Relaxed structures: Fm-3m AcH2(110) on Fm-3m NaBr(110)

1 cell of AcH2(110) on 1 of NaBr(110), with [1-10] along [1-10]; the film is strained by −0.2% and −0.2% in the plane and +0.3% along its normal. The learned potential PET-MAD placed the film on the substrate, for up to three pairs of terminations. DFT then relaxed up to 6 Å on each side of the interface, with the rest of the substrate held and the rest of the film rigid, and the same atoms of each slab alone.

The interface (6 Ac, 9 Br, 12 H and 9 Na atoms), relaxed in r2SCAN+rVV10:
36
Lattice="4.165 0 0 0 5.8901 0 0 0 43.2" pbc="T T F"
Br 0.007 2.943 6.928
Na 4.161 0 7.156
Na 2.09 2.946 8.96
Br 2.081 5.889 9.088
Br 0.001 2.944 11.12
Na 4.162 5.889 11.172
Br 2.083 0 13.224
Na 2.083 2.945 13.224
Na 0 0 15.307
Br 0 2.945 15.307
Br 2.083 0 17.389
Na 2.083 2.945 17.389
Br 0.006 2.954 19.43
Na 0.005 0.01 19.547
Na 2.093 2.962 21.416
Br 2.093 0.017 21.696
Br 0.016 2.967 23.436
Na 0.02 0.023 24.05
Ac 2.107 2.972 26.023
H 0.025 4.373 26.147
H 0.025 1.574 26.15
H 2.111 1.543 28.04
H 2.111 4.403 28.039
Ac 0.028 0.028 28.053
H 0.031 1.506 30.166
Ac 2.113 2.974 30.192
H 0.031 4.44 30.165
Ac 0.033 0.027 32.224
H 2.109 1.488 32.261
H 2.115 4.456 32.261
H 0.031 1.489 34.336
Ac 2.115 2.975 34.318
H 0.025 4.459 34.337
Ac 0.034 0.032 36.275
H 2.113 1.379 36.286
H 2.115 4.571 36.293

The strained slab of Fm-3m AcH2(110) alone (6 Ac and 12 H atoms), relaxed in r2SCAN+rVV10:
18
Lattice="4.165 0 0 0 5.8901 0 0 0 24" pbc="T T F"
H 0.035 1.594 6.84
H 0.035 4.341 6.841
Ac 2.117 2.967 6.941
Ac 0.035 0.022 8.832
H 2.117 1.499 8.843
H 2.117 4.435 8.844
H 0.035 1.483 10.94
Ac 2.118 2.966 10.948
H 0.035 4.45 10.94
Ac 0.037 0.021 12.993
H 2.114 1.482 13.03
H 2.119 4.45 13.03
H 0.035 1.482 15.104
Ac 2.119 2.968 15.086
H 0.029 4.452 15.105
Ac 0.038 0.025 17.044
H 2.117 1.372 17.055
H 2.12 4.565 17.062
